Relaxed structures from a DFT study of P on Si's site at the stacking fault on (110) in MoSi2 (I4/mmm)

They can include metastable forms and reference structures, such as a clean host or a free molecule. Learned potentials proposed many of the starting structures, and made any amorphous part.

A guest at one site (Mo44PSi87), relaxed in r2SCAN:
132
Lattice="9.035 0 0 4.4965 7.8366 0 -2.2587 0 24.8242" pbc="T T T"
Si 1.115 0.646 1.172
Si 5.633 0.646 1.172
Mo 3.384 1.96 1.178
Mo 7.902 1.96 1.178
Si 5.653 3.274 1.172
Si 10.17 3.274 1.173
Si 3.364 4.565 1.172
Si 7.881 4.564 1.173
Mo 5.632 5.878 1.178
Mo 10.15 5.878 1.178
Si 7.901 7.192 1.173
Si 12.418 7.192 1.173
Mo 0.001 0.002 3.447
Mo 4.519 0.002 3.445
Si 2.271 1.316 3.435
Si 6.788 1.316 3.434
Si 4.498 2.606 3.433
Si 9.015 2.606 3.435
Mo 2.249 3.921 3.445
Mo 6.767 3.92 3.447
Si 4.519 5.234 3.434
Si 9.037 5.235 3.435
Si 6.746 6.524 3.435
Si 11.263 6.524 3.435
Si 1.111 0.645 5.695
Si 5.63 0.648 5.698
Mo 3.385 1.963 5.709
Mo 7.901 1.961 5.715
Si 5.655 3.277 5.698
Si 10.173 3.278 5.694
Si 3.362 4.565 5.697
Si 7.878 4.565 5.696
Mo 5.631 5.881 5.715
Mo 10.15 5.882 5.716
Si 7.904 7.196 5.696
Si 12.421 7.196 5.697
Si 2.275 1.321 7.932
Mo 0.016 0.011 8.005
Mo 4.515 0.008 7.984
Si 6.794 1.314 7.966
Si 4.495 2.611 7.963
Si 9.01 2.618 7.952
Mo 2.251 3.92 7.98
Mo 6.764 3.919 7.99
Si 4.519 5.237 7.963
Si 9.037 5.234 7.964
Si 6.75 6.521 7.954
Si 11.261 6.529 7.961
P 1.141 0.651 10.227
Si 5.659 0.652 10.214
Mo 3.357 1.949 10.22
Mo 7.928 1.946 10.22
Si 1.1 3.303 10.214
Si 5.611 3.279 10.213
Si 3.394 4.567 10.216
Si 7.904 4.568 10.215
Mo 5.628 5.91 10.213
Mo 10.143 5.882 10.221
Si 3.325 7.18 10.215
Si 7.885 7.183 10.215
Si 3.411 0.643 12.445
Si 7.91 0.642 12.445
Mo 1.124 1.939 12.398
Mo 5.64 1.961 12.417
Si 3.362 3.268 12.432
Si 7.877 3.268 12.429
Si 5.645 4.565 12.431
Si 10.168 4.565 12.438
Mo 3.375 5.874 12.428
Mo 7.879 5.88 12.425
Si 10.125 7.189 12.433
Si 5.609 7.171 12.469
Si 0.014 1.311 14.683
Si 4.529 1.31 14.688
Si 2.236 2.6 14.681
Si 6.752 2.604 14.683
Mo 4.504 3.913 14.667
Mo 9.024 3.913 14.658
Si 2.259 5.225 14.687
Si 6.775 5.225 14.686
Si 4.481 6.518 14.694
Si 9.001 6.521 14.686
Mo 6.756 7.834 14.67
Mo 11.271 7.834 14.663
Si -1.147 0.642 16.948
Mo 1.123 1.957 16.934
Mo 5.642 1.956 16.935
Si 3.395 3.271 16.948
Si 7.912 3.271 16.948
Si 1.101 4.559 16.948
Si 5.618 4.558 16.949
Mo 3.372 5.875 16.935
Mo 7.89 5.873 16.934
Si 3.371 0.641 16.951
Si 5.644 7.19 16.951
Si 10.161 7.19 16.95
Si 0.011 1.312 19.211
Si 4.529 1.313 19.211
Si 2.237 2.602 19.211
Si 6.755 2.602 19.211
Mo 4.507 3.916 19.203
Mo 9.024 3.916 19.203
Si 2.259 5.23 19.212
Si 6.777 5.23 19.211
Si 4.486 6.52 19.211
Si 9.003 6.52 19.211
Mo 6.756 7.835 19.203
Mo 11.273 7.835 19.203
Si -1.144 0.644 21.473
Si 3.373 0.644 21.473
Mo 1.124 1.958 21.47
Mo 5.642 1.958 21.47
Si 3.393 3.272 21.473
Si 7.911 3.272 21.473
Si 1.104 4.562 21.473
Si 5.622 4.562 21.473
Mo 3.373 5.876 21.47
Mo 7.89 5.876 21.47
Si 5.641 7.19 21.473
Si 10.159 7.19 21.473
Mo 2.259 0 23.736
Mo 6.777 0 23.736
Si 0.011 1.314 23.735
Si 4.528 1.314 23.735
Si 2.239 2.604 23.735
Si 6.756 2.604 23.735
Mo 4.508 3.918 23.736
Mo 9.025 3.918 23.736
Si 2.259 5.232 23.735
Si 6.777 5.232 23.735
Si 4.487 6.522 23.735
Si 9.005 6.522 23.735

A guest at one site (Mo44PSi87), relaxed in r2SCAN:
132
Lattice="9.035 0 0 4.4965 7.8366 0 -2.2587 0 24.8242" pbc="T T T"
Si 1.114 0.645 1.172
Si 5.632 0.645 1.172
Mo 3.383 1.959 1.181
Mo 7.901 1.959 1.18
Si 5.652 3.273 1.172
Si 10.169 3.273 1.172
Si 3.363 4.563 1.172
Si 7.881 4.564 1.17
Mo 5.631 5.878 1.18
Mo 10.149 5.877 1.181
Si 7.9 7.191 1.172
Si 12.418 7.191 1.172
Mo 0 0 3.449
Mo 4.515 0.001 3.449
Si 2.269 1.313 3.432
Si 6.788 1.314 3.433
Si 4.494 2.602 3.435
Si 9.013 2.604 3.435
Mo 2.248 3.915 3.448
Mo 6.766 3.918 3.443
Si 4.518 5.233 3.433
Si 9.034 5.232 3.435
Si 6.745 6.521 3.434
Si 11.262 6.522 3.434
Si 1.111 0.643 5.695
Si 5.636 0.635 5.689
Mo 3.395 1.966 5.737
Mo 7.898 1.96 5.714
Si 5.659 3.277 5.672
Si 10.173 3.273 5.699
Si 3.356 4.572 5.688
Si 7.876 4.561 5.701
Mo 5.63 5.875 5.714
Mo 10.145 5.874 5.716
Si 7.902 7.194 5.699
Si 12.418 7.192 5.699
Mo 4.517 0.029 7.976
Si 2.228 1.288 7.964
Si 6.802 1.294 7.965
P 4.464 2.591 7.967
Si 9.004 2.613 7.964
Mo 2.272 3.903 7.977
Mo 6.746 3.906 7.975
Si 9.028 5.226 7.964
Si 4.509 5.255 7.962
Si 6.746 6.514 7.964
Si 11.252 6.521 7.964
Mo 4.49 7.832 7.978
Si 1.144 0.645 10.221
Si 5.668 0.64 10.227
Mo 3.397 1.968 10.183
Mo 7.897 1.962 10.215
Si 1.104 3.274 10.214
Si 5.634 3.279 10.245
Si 3.39 4.573 10.226
Si 7.906 4.567 10.213
Mo 5.634 5.874 10.212
Mo 10.146 5.877 10.209
Si 3.352 7.191 10.216
Si 7.872 7.19 10.216
Si 7.922 0.648 12.436
Si 3.403 0.651 12.432
Mo 1.131 1.959 12.419
Mo 5.641 1.959 12.429
Si 3.368 3.265 12.432
Si 7.881 3.274 12.434
Si 5.652 4.571 12.443
Si 10.17 4.566 12.433
Mo 3.373 5.878 12.424
Mo 7.891 5.88 12.426
Si 5.615 7.189 12.436
Si 10.129 7.187 12.437
Mo 2.259 0.001 14.669
Mo 6.778 0.001 14.667
Si 0.014 1.313 14.684
Si 4.53 1.312 14.686
Si 2.237 2.607 14.684
Si 6.755 2.607 14.686
Mo 4.508 3.919 14.669
Mo 9.026 3.918 14.666
Si 2.262 5.23 14.684
Si 6.78 5.231 14.687
Si 4.485 6.526 14.686
Si 9.002 6.526 14.685
Si -1.146 0.645 16.948
Si 3.371 0.645 16.949
Mo 1.125 1.96 16.937
Mo 5.643 1.96 16.937
Si 3.396 3.275 16.948
Si 7.914 3.275 16.948
Si 1.102 4.563 16.948
Si 5.62 4.563 16.948
Mo 3.373 5.878 16.938
Mo 7.891 5.878 16.937
Si 5.644 7.193 16.948
Si 10.162 7.193 16.948
Mo 2.259 0.001 19.205
Mo 6.777 0.001 19.205
Si 0.012 1.315 19.21
Si 4.529 1.315 19.21
Si 2.238 2.604 19.21
Si 6.756 2.605 19.21
Mo 4.508 3.919 19.205
Mo 9.025 3.919 19.205
Si 2.26 5.233 19.21
Si 6.777 5.233 19.21
Si 4.486 6.523 19.21
Si 9.004 6.523 19.21
Si -1.144 0.646 21.472
Si 3.373 0.646 21.472
Mo 1.124 1.959 21.472
Mo 5.642 1.96 21.472
Si 3.393 3.273 21.472
Si 7.911 3.273 21.472
Si 1.104 4.564 21.472
Si 5.622 4.564 21.472
Mo 3.373 5.878 21.472
Mo 7.89 5.878 21.472
Si 5.641 7.192 21.473
Si 10.159 7.192 21.473
Mo 2.259 0 23.738
Mo 6.776 0 23.738
Si 0.01 1.314 23.735
Si 4.528 1.314 23.734
Si 2.238 2.604 23.734
Si 6.756 2.604 23.734
Mo 4.507 3.918 23.738
Mo 9.025 3.918 23.738
Si 2.259 5.232 23.734
Si 6.776 5.232 23.734
Si 4.487 6.523 23.734
Si 9.004 6.523 23.735

A guest at one site (Mo44PSi87), relaxed in r2SCAN:
132
Lattice="9.035 0 0 4.4965 7.8366 0 -2.2587 0 24.8242" pbc="T T T"
Si 1.113 0.644 1.172
Si 5.632 0.646 1.172
Mo 3.385 1.959 1.178
Mo 7.901 1.956 1.183
Si 5.651 3.272 1.172
Si 10.171 3.273 1.17
Si 3.364 4.563 1.172
Si 7.881 4.563 1.171
Mo 5.63 5.879 1.183
Mo 10.15 5.877 1.183
Si 7.901 7.192 1.169
Si 12.417 7.19 1.168
Mo 4.516 0.001 3.447
Si 2.277 1.317 3.411
Si 6.789 1.313 3.436
Si 4.495 2.602 3.439
Si 9.011 2.614 3.426
Mo 2.249 3.915 3.447
Si 4.519 5.234 3.436
Si 9.036 5.232 3.436
Si 6.753 6.514 3.425
Si 11.262 6.521 3.433
Mo 0.015 0.008 3.473
Mo 6.763 3.916 3.45
P 1.081 0.624 5.699
Si 5.622 0.65 5.7
Mo 3.364 1.948 5.708
Mo 7.925 1.944 5.707
Si 5.647 3.269 5.7
Si 10.164 3.298 5.7
Si 3.363 4.552 5.7
Si 7.871 4.558 5.7
Mo 5.631 5.906 5.706
Mo 10.144 5.874 5.707
Si 7.92 7.173 5.7
Si 12.378 7.168 5.698
Mo 0.017 0.008 7.941
Mo 4.518 0 7.97
Si 2.277 1.314 7.989
Si 6.791 1.311 7.964
Si 4.494 2.605 7.962
Si 9.011 2.617 7.974
Mo 2.249 3.916 7.97
Mo 6.763 3.917 7.966
Si 4.521 5.232 7.964
Si 9.037 5.23 7.965
Si 6.752 6.518 7.974
Si 11.262 6.525 7.968
Si 1.14 0.647 10.217
Si 5.661 0.648 10.217
Mo 3.385 1.96 10.217
Mo 7.902 1.957 10.21
Si 1.108 3.272 10.22
Si 5.622 3.271 10.216
Si 3.392 4.566 10.217
Si 7.909 4.565 10.219
Mo 5.628 5.881 10.21
Mo 10.15 5.878 10.212
Si 3.355 7.189 10.223
Si 7.873 7.191 10.22
Si 3.402 0.649 12.436
Si 7.92 0.65 12.436
Mo 1.123 1.96 12.427
Mo 5.643 1.96 12.426
Si 3.363 3.272 12.436
Si 7.881 3.27 12.434
Si 5.651 4.567 12.434
Si 10.168 4.568 12.435
Mo 3.372 5.878 12.427
Mo 7.889 5.878 12.425
Si 5.611 7.19 12.435
Si 10.129 7.19 12.434
Mo 2.259 0.001 14.669
Mo 6.776 0.001 14.67
Si 0.012 1.313 14.685
Si 4.53 1.313 14.685
Si 2.235 2.608 14.685
Si 6.753 2.608 14.685
Mo 4.507 3.919 14.669
Mo 9.024 3.919 14.67
Si 2.26 5.231 14.685
Si 6.778 5.231 14.684
Si 4.484 6.526 14.685
Si 9.001 6.526 14.684
Si -1.147 0.645 16.947
Si 3.371 0.645 16.947
Mo 1.124 1.96 16.939
Mo 5.642 1.96 16.939
Si 3.395 3.275 16.947
Si 7.912 3.275 16.947
Si 1.101 4.563 16.947
Si 5.619 4.563 16.947
Mo 3.372 5.878 16.939
Mo 7.89 5.878 16.939
Si 5.643 7.193 16.948
Si 10.161 7.193 16.947
Mo 2.259 0.001 19.207
Mo 6.776 0.001 19.207
Si 0.011 1.315 19.209
Si 4.528 1.315 19.209
Si 2.238 2.605 19.209
Si 6.755 2.605 19.21
Mo 4.507 3.919 19.207
Mo 9.025 3.919 19.207
Si 2.259 5.233 19.21
Si 6.777 5.233 19.21
Si 4.486 6.523 19.21
Si 9.003 6.523 19.21
Si -1.144 0.646 21.471
Si 3.373 0.646 21.472
Mo 1.124 1.96 21.473
Mo 5.642 1.96 21.474
Si 3.393 3.273 21.471
Si 7.91 3.273 21.472
Si 1.104 4.564 21.472
Si 5.622 4.564 21.472
Mo 3.373 5.878 21.474
Mo 7.89 5.878 21.473
Si 5.641 7.192 21.472
Si 10.159 7.192 21.472
Mo 2.259 0 23.739
Mo 6.777 0 23.741
Si 0.011 1.314 23.734
Si 4.528 1.314 23.733
Si 2.239 2.605 23.732
Si 6.756 2.604 23.733
Mo 4.508 3.918 23.741
Mo 9.025 3.919 23.739
Si 2.259 5.232 23.733
Si 6.776 5.232 23.733
Si 4.487 6.523 23.733
Si 9.004 6.523 23.734

A guest at one site (Mo44PSi87), relaxed in r2SCAN:
132
Lattice="9.035 0 0 4.4965 7.8366 0 -2.2587 0 24.8242" pbc="T T T"
P 1.084 0.628 1.174
Si 5.624 0.652 1.174
Mo 3.364 1.948 1.176
Mo 7.926 1.944 1.176
Si 5.644 3.269 1.174
Si 10.161 3.297 1.174
Si 3.365 4.554 1.174
Si 7.873 4.56 1.174
Mo 5.631 5.907 1.176
Mo 10.143 5.874 1.176
Si 7.917 7.172 1.174
Si 12.376 7.167 1.174
Mo 0.014 0.008 3.409
Mo 4.516 0.001 3.435
Si 6.789 1.314 3.438
Si 4.495 2.603 3.436
Si 9.011 2.615 3.449
Mo 2.249 3.916 3.435
Mo 6.762 3.916 3.432
Si 4.518 5.234 3.438
Si 9.035 5.233 3.439
Si 6.753 6.514 3.449
Si 11.261 6.522 3.442
Si 2.276 1.318 3.464
Si 1.11 0.643 5.702
Si 5.63 0.645 5.703
Mo 3.384 1.96 5.705
Mo 7.901 1.957 5.7
Si 5.654 3.274 5.702
Si 10.173 3.275 5.705
Si 3.361 4.562 5.703
Si 7.878 4.562 5.704
Mo 5.629 5.879 5.7
Mo 10.15 5.878 5.7
Si 7.903 7.193 5.705
Si 12.419 7.192 5.706
Mo 0.001 0 7.97
Mo 4.519 0 7.972
Si 2.272 1.312 7.966
Si 6.789 1.312 7.966
Si 4.496 2.607 7.968
Si 9.013 2.607 7.966
Mo 2.249 3.919 7.972
Mo 6.767 3.918 7.97
Si 4.52 5.23 7.966
Si 9.038 5.23 7.966
Si 6.744 6.525 7.966
Si 11.261 6.525 7.966
Si 1.144 0.648 10.217
Si 5.662 0.647 10.217
Mo 3.384 1.959 10.215
Mo 7.901 1.959 10.215
Si 1.106 3.271 10.216
Si 5.624 3.271 10.217
Si 3.392 4.566 10.217
Si 7.91 4.566 10.216
Mo 5.632 5.878 10.215
Mo 10.15 5.878 10.215
Si 3.354 7.189 10.216
Si 7.872 7.189 10.216
Si 3.402 0.648 12.433
Si 7.92 0.648 12.432
Mo 1.124 1.959 12.429
Mo 5.642 1.959 12.429
Si 3.364 3.271 12.433
Si 7.881 3.271 12.432
Si 5.651 4.567 12.433
Si 10.168 4.566 12.433
Mo 3.373 5.878 12.429
Mo 7.89 5.878 12.429
Si 5.612 7.189 12.432
Si 10.129 7.189 12.432
Mo 2.259 0 14.672
Mo 6.776 0 14.672
Si 0.012 1.312 14.683
Si 4.53 1.312 14.683
Si 2.236 2.607 14.683
Si 6.753 2.607 14.683
Mo 4.507 3.919 14.672
Mo 9.025 3.919 14.672
Si 2.261 5.23 14.683
Si 6.778 5.23 14.683
Si 4.484 6.525 14.683
Si 9.002 6.525 14.683
Si -1.146 0.644 16.945
Si 3.371 0.644 16.945
Mo 1.125 1.959 16.942
Mo 5.642 1.959 16.942
Si 3.396 3.275 16.945
Si 7.913 3.275 16.945
Si 1.102 4.563 16.945
Si 5.619 4.563 16.946
Mo 3.373 5.878 16.942
Mo 7.89 5.878 16.942
Si 5.644 7.193 16.945
Si 10.161 7.193 16.946
Mo 2.259 0 19.21
Mo 6.777 0 19.211
Si 0.011 1.315 19.208
Si 4.528 1.315 19.207
Si 2.238 2.605 19.206
Si 6.755 2.604 19.207
Mo 4.508 3.919 19.211
Mo 9.025 3.919 19.21
Si 2.259 5.233 19.207
Si 6.777 5.233 19.207
Si 4.486 6.523 19.207
Si 9.003 6.523 19.208
Si -1.146 0.645 21.471
Si 3.373 0.647 21.47
Mo 1.125 1.96 21.474
Mo 5.642 1.957 21.478
Si 3.392 3.273 21.471
Si 7.911 3.274 21.468
Si 1.105 4.564 21.47
Si 5.621 4.564 21.469
Mo 3.37 5.879 21.478
Mo 7.891 5.878 21.478
Si 5.642 7.192 21.468
Si 10.158 7.191 21.468
Mo 2.257 0.002 23.742
Si 0.016 1.318 23.709
Si 4.529 1.314 23.735
Si 2.237 2.604 23.738
Si 6.752 2.615 23.724
Mo 4.504 3.916 23.745
Mo 9.025 3.916 23.742
Si 2.259 5.234 23.735
Si 6.776 5.232 23.734
Si 4.494 6.515 23.724
Si 9.003 6.522 23.731
Mo 6.79 0.008 23.768

A guest at one site (Mo44PSi87), relaxed in r2SCAN:
132
Lattice="9.035 0 0 4.4965 7.8366 0 -2.2587 0 24.8242" pbc="T T T"
Mo 3.397 1.967 1.144
Si 1.114 0.645 1.179
Si 5.64 0.637 1.186
Mo 7.899 1.961 1.17
Si 5.658 3.277 1.201
Si 10.171 3.273 1.175
Si 3.359 4.575 1.186
Si 7.879 4.563 1.172
Mo 5.632 5.875 1.17
Mo 10.145 5.876 1.166
Si 7.9 7.193 1.175
Si 12.417 7.191 1.176
Mo 0.001 0.001 3.434
Mo 4.516 0.002 3.434
Si 2.269 1.314 3.442
Si 6.788 1.315 3.442
Si 4.495 2.603 3.44
Si 9.014 2.605 3.44
Mo 2.249 3.916 3.434
Mo 6.767 3.919 3.439
Si 4.519 5.233 3.442
Si 9.035 5.232 3.439
Si 6.745 6.522 3.44
Si 11.262 6.522 3.441
Si 1.112 0.644 5.703
Si 5.63 0.644 5.703
Mo 3.383 1.959 5.702
Mo 7.901 1.959 5.703
Si 5.654 3.275 5.703
Si 10.171 3.275 5.703
Si 3.361 4.562 5.703
Si 7.879 4.563 5.704
Mo 5.631 5.878 5.703
Mo 10.149 5.878 5.702
Si 7.902 7.193 5.703
Si 12.42 7.193 5.703
Mo 0.001 0 7.973
Mo 4.518 0 7.973
Si 2.272 1.312 7.965
Si 6.789 1.312 7.965
Si 4.496 2.607 7.965
Si 9.013 2.607 7.965
Mo 2.249 3.918 7.973
Mo 6.767 3.918 7.973
Si 4.52 5.23 7.965
Si 9.038 5.23 7.966
Si 6.744 6.525 7.965
Si 11.261 6.525 7.965
Si 1.144 0.648 10.216
Si 5.662 0.648 10.216
Mo 3.384 1.959 10.216
Mo 7.901 1.96 10.217
Si 1.106 3.271 10.215
Si 5.623 3.271 10.216
Si 3.392 4.566 10.216
Si 7.91 4.566 10.216
Mo 5.632 5.878 10.217
Mo 10.15 5.878 10.216
Si 3.354 7.189 10.215
Si 7.871 7.189 10.215
Si 3.402 0.648 12.432
Si 7.92 0.648 12.432
Mo 1.124 1.959 12.431
Mo 5.642 1.959 12.431
Si 3.364 3.271 12.431
Si 7.881 3.271 12.432
Si 5.651 4.566 12.432
Si 10.168 4.566 12.432
Mo 3.372 5.878 12.43
Mo 7.89 5.878 12.431
Si 5.612 7.189 12.431
Si 10.129 7.189 12.432
Mo 2.259 0 14.674
Mo 6.776 0 14.674
Si 0.012 1.312 14.682
Si 4.53 1.312 14.682
Si 2.236 2.607 14.682
Si 6.753 2.607 14.682
Mo 4.507 3.919 14.674
Mo 9.025 3.919 14.674
Si 2.261 5.23 14.682
Si 6.778 5.23 14.682
Si 4.484 6.525 14.682
Si 9.002 6.525 14.682
Si -1.147 0.644 16.944
Si 3.371 0.644 16.944
Mo 1.125 1.959 16.945
Mo 5.642 1.959 16.944
Si 3.396 3.275 16.945
Si 7.913 3.275 16.944
Si 1.102 4.562 16.944
Si 5.62 4.563 16.943
Mo 3.373 5.878 16.944
Mo 7.89 5.878 16.945
Si 5.644 7.193 16.944
Si 10.161 7.193 16.944
Mo 2.257 0.002 19.213
Mo 6.777 0.001 19.213
Si 0.01 1.314 19.205
Si 4.529 1.315 19.205
Si 2.236 2.603 19.208
Si 6.755 2.605 19.207
Mo 4.508 3.919 19.208
Mo 9.025 3.916 19.213
Si 2.26 5.233 19.205
Si 6.776 5.232 19.208
Si 4.487 6.522 19.207
Si 9.003 6.522 19.206
Si 3.399 3.277 21.446
Si -1.145 0.645 21.469
Si 3.381 0.637 21.461
Mo 1.138 1.967 21.503
Mo 5.64 1.961 21.477
Si 7.912 3.273 21.472
Si 1.101 4.575 21.461
Si 5.62 4.563 21.475
Mo 3.373 5.875 21.477
Mo 7.886 5.876 21.481
Si 5.642 7.193 21.472
Si 10.158 7.191 21.471
Mo 2.258 0.03 23.736
Si -0.031 1.29 23.736
Si 4.544 1.295 23.736
P 2.208 2.587 23.736
Si 6.748 2.611 23.736
Mo 4.488 3.907 23.736
Mo 9.05 3.903 23.736
Si 6.768 5.228 23.736
Si 2.25 5.256 23.736
Si 4.488 6.513 23.736
Si 8.997 6.519 23.736
Mo 11.267 7.833 23.736
